Relaxed surfaces of Zr6C2N (P42/mnm)

Miller indices refer to the conventional cell with roughly a = 5.5 Å, c = 10.1 Å. A slab's termination, or an adsorbate's site, needn't be the most stable one. Unless it was free, the lattice is the bulk crystal's, which may come from another functional.

A (210) slab (24 C, 12 N and 72 Zr atoms), relaxed in r2SCAN with the first 42 atoms held:
108
Lattice="10.1105 0 0 0 24.4779 0 0 0 22.3434" pbc="T T F"
C 1.694 6.119 9.948
N 5.055 6.119 9.948
C 8.417 6.119 9.948
C 1.694 18.358 9.948
N 5.055 18.358 9.948
C 8.417 18.358 9.948
Zr 1.661 8.309 10.678
Zr 5.055 8.301 10.675
Zr 8.449 8.309 10.678
Zr 1.661 20.548 10.678
Zr 5.055 20.54 10.675
Zr 8.449 20.548 10.678
Zr 0 1.721 10.905
Zr 3.394 1.718 10.913
Zr 6.717 1.718 10.913
Zr 0 13.96 10.905
Zr 3.394 13.957 10.913
Zr 6.717 13.957 10.913
N 0 9.791 11.172
C 3.362 9.791 11.172
C 6.749 9.791 11.172
N 0 22.03 11.172
C 3.362 22.03 11.172
C 6.749 22.03 11.172
Zr 0 5.623 11.438
Zr 3.394 5.625 11.43
Zr 6.717 5.625 11.43
Zr 0 17.862 11.438
Zr 3.394 17.864 11.43
Zr 6.717 17.864 11.43
Zr 1.661 11.274 11.666
Zr 5.055 11.281 11.668
Zr 8.449 11.274 11.666
Zr 1.661 23.513 11.666
Zr 5.055 23.52 11.668
Zr 8.449 23.513 11.666
C 1.694 1.224 12.396
N 5.055 1.224 12.396
C 8.417 1.224 12.396
C 1.694 13.463 12.396
N 5.055 13.463 12.396
C 8.417 13.463 12.396
Zr 1.676 1.222 8.004
Zr 5.055 1.164 8.04
Zr 8.434 1.222 8.004
Zr 1.661 13.146 8.411
Zr 5.055 13.142 8.363
Zr 8.449 13.146 8.411
N 0 2.535 8.634
C 3.37 2.528 8.619
C 6.741 2.528 8.619
Zr 0 6.731 8.609
Zr 3.381 6.697 8.622
Zr 6.73 6.697 8.622
C 3.35 14.546 8.64
C 6.761 14.546 8.64
Zr 0 18.877 8.6
Zr 3.382 18.86 8.621
Zr 6.729 18.86 8.621
N 0 14.543 8.671
Zr 3.36 10.271 9.042
Zr 6.75 10.271 9.042
Zr 0 10.304 9.054
Zr 3.372 23.019 9.149
Zr 6.739 23.019 9.149
Zr 0 23.051 9.148
Zr 1.657 3.968 9.243
Zr 5.055 3.988 9.212
Zr 8.454 3.968 9.243
Zr 1.667 16.119 9.191
Zr 5.055 16.126 9.188
Zr 8.443 16.119 9.191
C 1.687 0 9.708
C 8.423 0 9.708
N 5.055 24.435 9.711
C 1.687 19.582 12.635
N 5.055 19.625 12.632
C 8.423 19.582 12.635
Zr 1.657 15.614 13.101
Zr 5.055 15.594 13.131
Zr 8.454 15.614 13.101
Zr 1.667 3.464 13.152
Zr 5.055 3.456 13.155
Zr 8.443 3.464 13.152
Zr 0 21.009 13.196
Zr 3.372 21.042 13.194
Zr 6.739 21.042 13.194
Zr 0 9.279 13.289
Zr 3.36 9.311 13.302
Zr 6.75 9.311 13.302
Zr 0 0.706 13.744
Zr 3.382 0.722 13.722
Zr 6.729 0.722 13.722
N 0 5.039 13.672
C 3.35 5.036 13.703
C 6.761 5.036 13.703
Zr 0 12.852 13.734
Zr 3.381 12.885 13.721
Zr 6.73 12.885 13.721
N 0 17.048 13.71
C 3.37 17.055 13.724
C 6.741 17.055 13.724
Zr 1.661 6.436 13.932
Zr 8.449 6.436 13.932
Zr 5.055 6.44 13.98
Zr 1.676 18.361 14.34
Zr 5.055 18.418 14.304
Zr 8.434 18.361 14.34

A (210) slab with N4Zr18 beyond the crystal's formula (14 C, 11 N and 60 Zr atoms), relaxed in r2SCAN:
85
Lattice="10.1105 0 0 0 12.239 0 0 0 27.239" pbc="T T F"
Zr 5.055 0.714 8.455
Zr 1.574 0.635 8.603
Zr 8.537 0.635 8.603
Zr 0 6.616 8.597
Zr 3.378 6.563 8.602
Zr 6.733 6.563 8.602
N 0 2.121 8.682
N 5.055 11.023 8.834
Zr 3.284 9.966 8.984
Zr 6.826 9.966 8.984
Zr 0 10.134 8.988
Zr 1.582 3.832 9.074
Zr 8.529 3.832 9.074
Zr 5.055 3.941 9.086
C 1.694 5.988 9.898
N 5.055 6.01 9.926
C 8.416 5.988 9.898
Zr 1.647 8.13 10.84
Zr 8.464 8.13 10.84
Zr 3.389 1.85 10.919
Zr 6.721 1.85 10.919
Zr 5.055 8.087 10.864
Zr 0 1.856 11.005
N 0 9.74 11.166
C 3.363 9.728 11.169
C 6.748 9.728 11.169
Zr 5.055 11.292 11.285
Zr 0 5.358 11.377
Zr 3.384 5.351 11.367
Zr 6.727 5.351 11.367
Zr 1.659 11.269 11.48
Zr 8.452 11.269 11.48
N 5.055 1.166 12.37
C 1.716 1.184 12.458
C 8.395 1.184 12.458
Zr 5.055 3.327 13.297
Zr 1.669 3.35 13.311
Zr 8.441 3.35 13.311
Zr 0 9.23 13.401
Zr 3.428 9.255 13.45
Zr 6.682 9.255 13.45
N 0 4.896 13.619
C 3.372 4.896 13.619
C 6.738 4.896 13.619
Zr 3.428 0.536 13.789
Zr 6.682 0.536 13.789
Zr 0 0.561 13.838
Zr 1.669 6.441 13.928
Zr 8.441 6.441 13.928
Zr 5.055 6.464 13.942
C 1.716 8.607 14.781
C 8.395 8.607 14.781
N 5.055 8.625 14.869
Zr 1.659 10.761 15.759
Zr 8.452 10.761 15.759
Zr 0 4.433 15.861
Zr 3.384 4.441 15.872
Zr 6.727 4.441 15.872
Zr 5.055 10.738 15.954
N 0 0.052 16.073
C 3.363 0.063 16.07
C 6.748 0.063 16.07
Zr 0 7.935 16.234
Zr 3.389 7.941 16.32
Zr 6.721 7.941 16.32
Zr 1.647 1.661 16.399
Zr 5.055 1.704 16.375
Zr 8.464 1.661 16.399
C 1.694 3.803 17.341
N 5.055 3.781 17.313
C 8.416 3.803 17.341
Zr 5.055 5.85 18.153
Zr 1.582 5.959 18.165
Zr 8.529 5.959 18.165
Zr 0 11.896 18.251
Zr 3.284 12.064 18.255
Zr 6.826 12.064 18.255
N 5.055 11.007 18.405
Zr 0 3.175 18.642
Zr 3.378 3.228 18.637
Zr 6.733 3.228 18.637
N 0 7.67 18.557
Zr 1.574 9.157 18.636
Zr 8.537 9.157 18.636
Zr 5.055 9.078 18.784

A (210) slab with N2Zr18 beyond the crystal's formula (14 C, 9 N and 60 Zr atoms), relaxed in r2SCAN:
83
Lattice="10.1105 0 0 0 12.239 0 0 0 25.7846" pbc="T T F"
Zr 1.585 0.669 7.835
Zr 8.526 0.669 7.835
Zr 5.055 0.532 7.851
Zr 0 6.604 7.858
Zr 3.386 6.555 7.858
Zr 6.725 6.555 7.858
N 0 2.195 7.951
Zr 0 10.235 8.269
Zr 3.382 10.179 8.279
Zr 6.729 10.179 8.279
Zr 1.57 3.854 8.367
Zr 5.055 3.893 8.364
Zr 8.54 3.854 8.367
C 1.702 6.026 9.169
N 5.055 6.016 9.186
C 8.408 6.026 9.169
Zr 1.661 8.201 10.036
Zr 5.055 8.173 10.041
Zr 8.449 8.201 10.036
Zr 3.394 1.805 10.188
Zr 6.717 1.805 10.188
Zr 0 1.834 10.259
N 0 9.776 10.429
C 3.364 9.762 10.455
C 6.746 9.762 10.455
Zr 3.392 5.413 10.642
Zr 6.719 5.413 10.642
Zr 0 5.428 10.658
Zr 1.671 11.29 10.791
Zr 5.055 11.289 10.8
Zr 8.44 11.29 10.791
C 1.701 1.195 11.725
N 5.055 1.204 11.695
C 8.41 1.195 11.725
Zr 1.669 3.364 12.544
Zr 5.055 3.353 12.528
Zr 8.442 3.364 12.544
Zr 0 9.177 12.646
Zr 3.402 9.167 12.679
Zr 6.709 9.167 12.679
N 0 4.896 12.892
C 3.367 4.896 12.892
C 6.744 4.896 12.892
Zr 0 0.614 13.139
Zr 3.402 0.624 13.105
Zr 6.709 0.624 13.105
Zr 1.669 6.427 13.241
Zr 8.442 6.427 13.241
Zr 5.055 6.438 13.257
C 1.701 8.596 14.059
N 5.055 8.588 14.089
C 8.41 8.596 14.059
Zr 1.671 10.74 14.993
Zr 5.055 10.741 14.984
Zr 8.44 10.74 14.993
Zr 0 4.363 15.127
Zr 3.392 4.378 15.142
Zr 6.719 4.378 15.142
C 3.364 0.029 15.329
C 6.746 0.029 15.329
N 0 0.015 15.356
Zr 0 7.957 15.526
Zr 3.394 7.986 15.597
Zr 6.717 7.986 15.597
Zr 1.661 1.59 15.749
Zr 5.055 1.618 15.743
Zr 8.449 1.59 15.749
C 1.702 3.765 16.616
N 5.055 3.775 16.599
C 8.408 3.765 16.616
Zr 1.57 5.937 17.418
Zr 5.055 5.898 17.421
Zr 8.54 5.937 17.418
Zr 0 11.795 17.515
Zr 3.382 11.851 17.506
Zr 6.729 11.851 17.506
N 0 7.596 17.834
Zr 0 3.187 17.926
Zr 3.386 3.236 17.926
Zr 6.725 3.236 17.926
Zr 1.585 9.122 17.949
Zr 8.526 9.122 17.949
Zr 5.055 9.259 17.934

A (210) slab with N3Zr24 beyond the crystal's formula (12 C, 9 N and 60 Zr atoms), relaxed in r2SCAN:
81
Lattice="10.1105 0 0 0 12.239 0 0 0 25.7846" pbc="T T F"
Zr 5.06 0.491 7.833
Zr 8.493 0.623 7.868
Zr 1.563 0.653 7.852
Zr 3.394 6.552 7.863
Zr 6.726 6.586 7.873
Zr 10.097 6.595 7.857
N -0.001 2.154 7.963
Zr 3.45 10.124 8.273
Zr 6.72 10.171 8.336
Zr 9.988 10.178 8.273
Zr 1.568 3.84 8.361
Zr 8.534 3.824 8.36
Zr 5.069 3.879 8.36
C 1.695 5.999 9.145
N 5.067 5.983 9.187
C 8.404 5.988 9.171
Zr 1.663 8.184 10.024
Zr 4.963 8.118 10.059
Zr 8.512 8.142 10.054
Zr 3.391 1.798 10.2
Zr 6.714 1.783 10.21
Zr 0.008 1.832 10.278
N 0.029 9.757 10.419
C 3.325 9.753 10.459
Zr 3.387 5.384 10.634
Zr 6.723 5.395 10.639
Zr 10.109 5.4 10.652
Zr 1.66 11.289 10.737
Zr 5.003 11.322 10.767
Zr 8.482 11.33 10.805
C 1.718 1.197 11.731
N 5.037 1.193 11.708
C 8.418 1.188 11.767
Zr 5.055 3.34 12.546
Zr 8.441 3.348 12.574
Zr 1.671 3.362 12.563
Zr 10.069 9.204 12.638
Zr 3.427 9.22 12.686
Zr 6.726 9.199 12.672
N 0 4.896 12.892
C 3.371 4.895 12.888
C 6.739 4.896 12.897
Zr 0.041 0.587 13.147
Zr 3.384 0.592 13.113
Zr 6.683 0.572 13.099
Zr 1.67 6.443 13.211
Zr 8.44 6.429 13.222
Zr 5.055 6.451 13.239
C 1.692 8.603 14.018
N 5.074 8.599 14.077
C 8.392 8.594 14.054
Zr 1.629 10.701 14.98
Zr 5.108 10.708 15.017
Zr 8.451 10.741 15.047
Zr 0.002 4.391 15.133
Zr 3.388 4.396 15.145
Zr 6.724 4.407 15.15
C 6.786 0.038 15.326
N 10.082 0.034 15.366
Zr 10.103 7.959 15.506
Zr 3.396 8.008 15.575
Zr 6.72 7.993 15.584
Zr 1.599 1.649 15.731
Zr 5.147 1.673 15.726
Zr 8.447 1.607 15.761
C 1.707 3.803 16.614
N 5.044 3.808 16.597
C 8.416 3.792 16.639
Zr 5.042 5.912 17.424
Zr 1.577 5.967 17.425
Zr 8.542 5.951 17.424
Zr 3.39 11.859 17.449
Zr 0.122 11.852 17.512
Zr 6.661 11.906 17.511
N 0.001 7.637 17.821
Zr 0.014 3.196 17.928
Zr 3.385 3.205 17.911
Zr 6.716 3.239 17.922
Zr 8.548 9.138 17.932
Zr 1.617 9.168 17.917
Zr 5.05 9.3 17.952

A (210) slab with Zr18 beyond the crystal's formula (14 C, 7 N and 60 Zr atoms), relaxed in r2SCAN:
81
Lattice="10.1105 0 0 0 12.239 0 0 0 25.7846" pbc="T T F"
Zr 5.055 0.561 7.838
Zr 0 6.617 7.845
Zr 1.684 0.54 7.862
Zr 8.426 0.54 7.862
Zr 3.382 6.583 7.866
Zr 6.729 6.583 7.866
Zr 0 10.197 8.305
Zr 3.347 10.193 8.291
Zr 6.763 10.193 8.291
Zr 1.703 3.948 8.374
Zr 5.055 3.944 8.386
Zr 8.407 3.948 8.374
C 1.691 6.049 9.195
N 5.055 6.049 9.201
C 8.419 6.049 9.195
Zr 5.055 8.187 10.048
Zr 1.662 8.197 10.063
Zr 8.449 8.197 10.063
Zr 0 1.802 10.162
Zr 3.399 1.803 10.17
Zr 6.711 1.803 10.17
N 0 9.765 10.473
C 3.37 9.769 10.469
C 6.741 9.769 10.469
Zr 0 5.434 10.658
Zr 3.397 5.453 10.663
Zr 6.714 5.453 10.663
Zr 1.667 11.273 10.828
Zr 5.055 11.296 10.799
Zr 8.443 11.273 10.828
C 1.699 1.202 11.699
N 5.055 1.206 11.695
C 8.412 1.202 11.699
Zr 1.662 3.367 12.518
Zr 5.055 3.358 12.508
Zr 8.448 3.367 12.518
Zr 0 9.149 12.678
Zr 3.402 9.149 12.687
Zr 6.709 9.149 12.687
N 0 4.896 12.892
C 3.361 4.896 12.892
C 6.75 4.896 12.892
Zr 0 0.642 13.107
Zr 3.402 0.643 13.097
Zr 6.709 0.643 13.097
Zr 1.662 6.424 13.267
Zr 5.055 6.433 13.276
Zr 8.448 6.424 13.267
C 1.699 8.59 14.085
N 5.055 8.585 14.09
C 8.412 8.59 14.085
Zr 5.055 10.735 14.986
Zr 1.667 10.758 14.957
Zr 8.443 10.758 14.957
Zr 3.397 4.338 15.122
Zr 6.714 4.338 15.122
Zr 0 4.357 15.127
N 0 0.026 15.312
C 3.37 0.022 15.316
C 6.741 0.022 15.316
Zr 0 7.989 15.622
Zr 3.399 7.989 15.615
Zr 6.711 7.989 15.615
Zr 1.662 1.594 15.721
Zr 5.055 1.604 15.736
Zr 8.449 1.594 15.721
C 1.691 3.742 16.59
N 5.055 3.742 16.584
C 8.419 3.742 16.59
Zr 1.703 5.843 17.41
Zr 5.055 5.847 17.399
Zr 8.407 5.843 17.41
Zr 0 11.833 17.479
Zr 3.347 11.837 17.493
Zr 6.763 11.837 17.493
Zr 0 3.174 17.94
Zr 3.382 3.208 17.919
Zr 6.729 3.208 17.919
Zr 5.055 9.23 17.946
Zr 1.684 9.251 17.922
Zr 8.426 9.251 17.922

A (210) slab with N5Zr24 beyond the crystal's formula (12 C, 11 N and 60 Zr atoms), relaxed in r2SCAN:
83
Lattice="10.1105 0 0 0 12.239 0 0 0 27.239" pbc="T T F"
Zr 5.057 0.72 8.453
Zr 1.583 0.645 8.613
Zr 8.544 0.658 8.603
Zr 3.433 6.569 8.595
Zr 6.706 6.575 8.598
Zr 10.036 6.61 8.591
N 0.018 2.169 8.697
N 5.066 11.034 8.849
Zr 3.281 10 8.978
Zr 6.837 9.975 8.987
Zr 10.109 10.164 8.989
Zr 1.589 3.815 9.137
Zr 8.555 3.847 9.095
Zr 5.001 3.968 9.086
C 8.373 5.998 9.909
N 5.079 6.025 9.953
Zr 1.657 8.132 10.782
Zr 3.385 1.834 10.918
Zr 6.724 1.85 10.917
Zr 5.015 8.088 10.877
Zr 8.482 8.132 10.85
Zr 10.105 1.837 11.013
N 0.001 9.743 11.166
C 3.357 9.735 11.169
C 6.747 9.728 11.163
Zr 5.057 11.291 11.286
Zr 3.401 5.36 11.398
Zr 6.717 5.354 11.368
Zr 10.072 5.383 11.4
Zr 1.658 11.265 11.497
Zr 8.449 11.268 11.491
N 5.056 1.166 12.363
C 1.714 1.182 12.467
C 8.389 1.184 12.467
Zr 5.05 3.329 13.282
Zr 1.674 3.366 13.278
Zr 8.441 3.351 13.32
Zr 0.009 9.225 13.392
Zr 6.678 9.248 13.445
Zr 3.43 9.26 13.449
N 0 4.896 13.619
C 3.379 4.913 13.617
C 6.732 4.878 13.622
Zr 3.432 0.543 13.794
Zr 6.68 0.531 13.79
Zr 10.102 0.566 13.847
Zr 1.67 6.44 13.919
Zr 8.436 6.425 13.961
Zr 5.06 6.462 13.957
C 1.721 8.607 14.772
C 8.397 8.609 14.772
N 5.055 8.626 14.876
Zr 1.662 10.762 15.748
Zr 8.453 10.765 15.742
Zr 0.039 4.408 15.839
Zr 6.709 4.431 15.841
Zr 3.393 4.437 15.871
Zr 5.054 10.74 15.953
N -0.001 0.048 16.073
C 3.364 0.063 16.076
C 6.754 0.056 16.07
Zr 0.005 7.954 16.226
Zr 3.386 7.941 16.322
Zr 6.725 7.957 16.32
Zr 1.629 1.659 16.389
Zr 5.096 1.704 16.362
Zr 8.453 1.659 16.457
C 1.738 3.793 17.33
N 5.032 3.766 17.286
Zr 1.556 5.945 18.143
Zr 8.521 5.976 18.102
Zr 5.109 5.823 18.153
Zr 0.002 11.866 18.249
Zr 6.83 12.03 18.261
Zr 3.274 12.055 18.252
N 5.044 10.996 18.39
N 10.092 7.622 18.542
Zr 0.074 3.181 18.648
Zr 3.405 3.216 18.641
Zr 6.677 3.222 18.644
Zr 1.566 9.133 18.636
Zr 8.527 9.146 18.626
Zr 5.054 9.071 18.786

A (210) slab with N3Zr12 beyond the crystal's formula (16 C, 11 N and 60 Zr atoms), relaxed in r2SCAN:
87
Lattice="10.1105 0 0 0 12.239 0 0 0 27.239" pbc="T T F"
Zr 1.681 0.764 8.514
Zr 5.037 0.755 8.494
Zr 8.599 0.592 8.629
C 3.298 2.231 8.632
Zr 6.719 6.546 8.598
Zr 3.367 6.578 8.605
Zr 10.093 6.622 8.591
N 0.039 2.142 8.697
N 5.053 11.008 8.763
Zr 4.914 3.872 9.035
Zr 6.816 9.947 8.966
Zr 3.296 9.951 8.972
Zr 10.081 10.098 8.996
Zr 1.635 3.796 9.079
Zr 8.522 3.799 9.06
C 1.68 6.005 9.885
N 5.04 5.991 9.9
C 8.407 5.962 9.88
Zr 1.639 8.148 10.828
Zr 5.053 8.088 10.848
Zr 8.445 8.115 10.837
Zr 6.744 1.846 10.935
Zr 0.002 1.833 11.012
Zr 3.416 1.855 10.978
C 3.369 9.736 11.159
C 6.735 9.715 11.16
N 10.098 9.737 11.171
Zr 6.703 5.321 11.35
Zr 5.063 11.297 11.289
Zr 3.377 5.366 11.37
Zr 10.106 5.352 11.369
Zr 1.663 11.287 11.436
Zr 8.445 11.259 11.474
N 5.068 1.171 12.402
C 1.721 1.189 12.458
C 8.403 1.178 12.464
Zr 5.065 3.33 13.314
Zr 8.446 3.349 13.312
Zr 1.668 3.353 13.314
Zr 10.109 9.247 13.396
Zr 3.417 9.266 13.439
Zr 6.682 9.274 13.436
N 0 4.896 13.619
C 3.368 4.892 13.625
C 6.742 4.899 13.614
Zr 0.001 0.544 13.843
Zr 3.429 0.517 13.803
Zr 6.694 0.525 13.8
Zr 1.664 6.442 13.927
Zr 8.442 6.439 13.925
Zr 5.046 6.461 13.925
C 1.708 8.613 14.775
N 5.043 8.62 14.837
C 8.389 8.602 14.781
Zr 8.447 10.743 15.803
Zr 1.665 10.771 15.765
Zr 0.004 4.439 15.87
Zr 6.734 4.425 15.869
Zr 3.408 4.47 15.889
Zr 5.047 10.734 15.95
N 0.012 0.055 16.068
C 3.376 0.076 16.079
C 6.742 0.056 16.08
Zr 10.108 7.958 16.227
Zr 3.367 7.945 16.304
Zr 6.694 7.937 16.261
Zr 8.472 1.643 16.411
Zr 1.665 1.676 16.402
Zr 5.058 1.703 16.391
N 5.07 3.801 17.339
C 1.703 3.829 17.359
C 8.431 3.786 17.354
Zr 5.197 5.92 18.204
Zr 1.589 5.992 18.179
Zr 8.476 5.995 18.16
Zr 0.03 11.933 18.243
Zr 3.295 12.083 18.273
Zr 6.814 12.079 18.267
N 10.072 7.649 18.542
N 5.057 11.022 18.476
Zr 0.017 3.169 18.648
Zr 3.391 3.245 18.641
Zr 6.744 3.213 18.634
C 6.813 7.56 18.607
Zr 1.512 9.199 18.61
Zr 5.074 9.036 18.745
Zr 8.43 9.027 18.725

A (210) slab with NZr24 beyond the crystal's formula (12 C, 7 N and 60 Zr atoms), relaxed in r2SCAN:
79
Lattice="10.1105 0 0 0 12.239 0 0 0 25.7846" pbc="T T F"
Zr 5.055 0.522 7.825
Zr 8.405 0.499 7.845
Zr 1.682 0.507 7.908
Zr 3.396 6.582 7.87
Zr 6.731 6.62 7.883
Zr 10.099 6.616 7.85
Zr 3.414 10.138 8.277
Zr 6.752 10.204 8.345
Zr 10.005 10.158 8.3
Zr 1.703 3.935 8.364
Zr 5.07 3.933 8.379
Zr 8.398 3.929 8.366
C 1.69 6.024 9.173
N 5.066 6.023 9.208
C 8.416 6.017 9.2
Zr 4.974 8.141 10.073
Zr 8.516 8.144 10.075
Zr 1.665 8.179 10.055
Zr 0.007 1.787 10.181
Zr 3.388 1.804 10.185
Zr 6.709 1.776 10.188
N 0.033 9.75 10.461
C 3.329 9.755 10.463
Zr 0.001 5.409 10.655
Zr 3.393 5.425 10.657
Zr 6.717 5.437 10.66
Zr 1.66 11.269 10.783
Zr 4.988 11.335 10.766
Zr 8.483 11.315 10.829
C 1.712 1.207 11.714
N 5.036 1.195 11.704
C 8.416 1.193 11.728
Zr 5.056 3.344 12.524
Zr 8.444 3.349 12.543
Zr 1.663 3.367 12.536
Zr 3.429 9.201 12.693
Zr 6.725 9.182 12.68
Zr 10.076 9.173 12.67
N 0 4.896 12.892
C 3.365 4.896 12.889
C 6.745 4.896 12.896
Zr 0.034 0.618 13.115
Zr 3.385 0.609 13.104
Zr 6.681 0.59 13.091
Zr 1.667 6.442 13.241
Zr 8.447 6.424 13.249
Zr 5.055 6.447 13.261
C 1.695 8.599 14.056
N 5.074 8.596 14.081
C 8.399 8.584 14.07
Zr 1.628 10.715 14.956
Zr 5.122 10.695 15.019
Zr 8.45 10.761 15.002
Zr 3.393 4.354 15.125
Zr 6.717 4.366 15.128
Zr 10.109 4.383 15.13
C 6.781 0.036 15.321
N 10.078 0.041 15.324
Zr 3.402 8.015 15.596
Zr 6.722 7.987 15.599
Zr 10.103 8.004 15.604
Zr 1.595 1.647 15.71
Zr 8.445 1.612 15.73
Zr 5.136 1.65 15.712
C 1.694 3.775 16.585
N 5.045 3.768 16.577
C 8.421 3.767 16.611
Zr 1.713 5.863 17.418
Zr 5.04 5.858 17.406
Zr 8.408 5.857 17.421
Zr 3.358 11.826 17.44
Zr 0.105 11.872 17.484
Zr 6.696 11.892 17.507
Zr 0.012 3.176 17.934
Zr 3.38 3.171 17.902
Zr 6.715 3.21 17.914
Zr 1.706 9.293 17.94
Zr 8.429 9.285 17.877
Zr 5.056 9.269 17.96

A (210) slab with NZr12 beyond the crystal's formula (16 C, 9 N and 60 Zr atoms), relaxed in r2SCAN:
85
Lattice="10.1105 0 0 0 12.239 0 0 0 25.7846" pbc="T T F"
Zr 1.653 0.796 7.744
Zr 4.937 0.644 7.791
Zr 8.542 0.618 7.872
C 3.319 2.194 7.932
Zr 6.726 6.55 7.857
Zr 3.389 6.579 7.873
Zr 10.104 6.612 7.853
N 0.026 2.193 7.963
Zr 4.948 3.827 8.327
Zr 8.55 3.82 8.342
Zr 3.406 10.134 8.277
Zr 6.773 10.129 8.272
Zr 10.043 10.173 8.273
Zr 1.663 3.811 8.374
C 1.696 6.031 9.15
N 5.055 6.005 9.16
C 8.412 5.997 9.152
Zr 1.659 8.214 10.027
Zr 5.066 8.176 10.041
Zr 8.442 8.18 10.042
Zr 6.728 1.81 10.195
Zr 3.407 1.819 10.254
Zr 10.1 1.821 10.266
C 3.372 9.767 10.445
N 10.106 9.766 10.436
C 6.745 9.756 10.456
Zr 0.004 5.41 10.647
Zr 3.392 5.415 10.646
Zr 6.709 5.377 10.627
Zr 1.669 11.302 10.741
Zr 5.06 11.299 10.75
Zr 8.443 11.281 10.787
C 1.697 1.199 11.72
N 5.062 1.2 11.703
C 8.408 1.195 11.731
Zr 1.663 3.366 12.547
Zr 5.062 3.351 12.549
Zr 8.444 3.361 12.553
Zr 0.004 9.199 12.645
Zr 3.401 9.193 12.681
Zr 6.71 9.199 12.669
N 0 4.896 12.892
C 3.366 4.89 12.896
C 6.745 4.902 12.889
Zr 3.401 0.592 13.116
Zr 6.709 0.598 13.103
Zr 10.107 0.592 13.14
Zr 1.666 6.43 13.231
Zr 5.049 6.44 13.236
Zr 8.447 6.425 13.238
C 1.703 8.596 14.053
N 5.049 8.591 14.082
C 8.413 8.593 14.064
Zr 1.667 10.749 14.998
Zr 5.05 10.731 15.034
Zr 8.442 10.728 15.044
Zr 6.718 4.376 15.138
Zr 10.107 4.381 15.138
Zr 3.401 4.414 15.158
N 0.005 0.025 15.349
C 3.365 0.035 15.329
C 6.739 0.024 15.34
Zr 0.011 7.97 15.518
Zr 6.704 7.972 15.53
Zr 3.383 7.981 15.59
Zr 1.669 1.611 15.743
Zr 5.045 1.615 15.743
Zr 8.452 1.577 15.758
C 1.699 3.794 16.632
N 5.056 3.786 16.625
C 8.415 3.76 16.634
Zr 1.56 5.971 17.443
Zr 8.448 5.98 17.41
Zr 5.162 5.964 17.458
Zr 0.067 11.857 17.511
Zr 3.338 11.901 17.512
Zr 6.704 11.896 17.508
N 10.085 7.599 17.822
Zr 0.006 3.179 17.931
Zr 3.384 3.242 17.927
Zr 6.721 3.212 17.912
C 6.791 7.597 17.853
Zr 1.568 9.173 17.912
Zr 8.458 8.995 18.041
Zr 5.173 9.147 17.994

A (210) slab with N2Zr16 beyond the crystal's formula (14 C, 9 N and 58 Zr atoms), relaxed in r2SCAN:
81
Lattice="10.1105 0 0 0 12.239 0 0 0 25.7795" pbc="T T F"
Zr 1.575 0.673 7.87
Zr 8.536 0.673 7.87
Zr 3.391 6.538 7.857
Zr 6.719 6.538 7.857
Zr 0 6.619 7.877
N 0 2.126 7.97
Zr 5.055 3.918 8.301
Zr 3.286 10.01 8.331
Zr 6.824 10.01 8.331
Zr 0 10.246 8.277
Zr 1.561 3.844 8.363
Zr 8.55 3.844 8.363
C 1.711 6.008 9.169
N 5.055 5.994 9.192
C 8.4 6.008 9.169
Zr 5.055 8.145 10.087
Zr 1.643 8.164 10.084
Zr 8.468 8.164 10.084
Zr 3.329 1.828 10.219
Zr 6.781 1.828 10.219
Zr 0 1.86 10.288
C 3.349 9.728 10.471
C 6.762 9.728 10.471
N 0 9.767 10.453
Zr 3.395 5.346 10.632
Zr 6.716 5.346 10.632
Zr 0 5.387 10.653
Zr 5.055 11.269 10.685
Zr 1.672 11.287 10.78
Zr 8.438 11.287 10.78
N 5.055 1.183 11.539
C 1.709 1.214 11.716
C 8.401 1.214 11.716
Zr 5.055 3.326 12.529
Zr 1.674 3.365 12.571
Zr 8.436 3.365 12.571
Zr 0 9.202 12.659
Zr 3.43 9.226 12.702
Zr 6.681 9.226 12.702
N 0 4.896 12.89
C 3.376 4.896 12.89
C 6.735 4.896 12.89
Zr 0 0.589 13.121
Zr 3.43 0.565 13.078
Zr 6.681 0.565 13.078
Zr 1.674 6.426 13.209
Zr 8.436 6.426 13.209
Zr 5.055 6.465 13.25
C 1.709 8.577 14.063
C 8.401 8.577 14.063
N 5.055 8.608 14.24
Zr 1.672 10.743 14.999
Zr 8.438 10.743 14.999
Zr 0 4.404 15.127
Zr 3.395 4.445 15.147
Zr 6.716 4.445 15.147
Zr 5.055 10.762 15.094
N 0 0.025 15.327
C 3.349 0.063 15.309
C 6.762 0.063 15.309
Zr 0 7.932 15.492
Zr 3.329 7.964 15.56
Zr 6.781 7.964 15.56
Zr 1.643 1.627 15.695
Zr 5.055 1.646 15.693
Zr 8.468 1.627 15.695
C 1.711 3.783 16.611
N 5.055 3.798 16.587
C 8.4 3.783 16.611
Zr 1.561 5.948 17.416
Zr 8.55 5.948 17.416
Zr 3.286 12.02 17.448
Zr 6.824 12.02 17.448
Zr 5.055 5.873 17.478
Zr 0 11.784 17.503
N 0 7.665 17.809
Zr 0 3.173 17.902
Zr 3.391 3.253 17.923
Zr 6.719 3.253 17.923
Zr 1.575 9.119 17.91
Zr 8.536 9.119 17.91
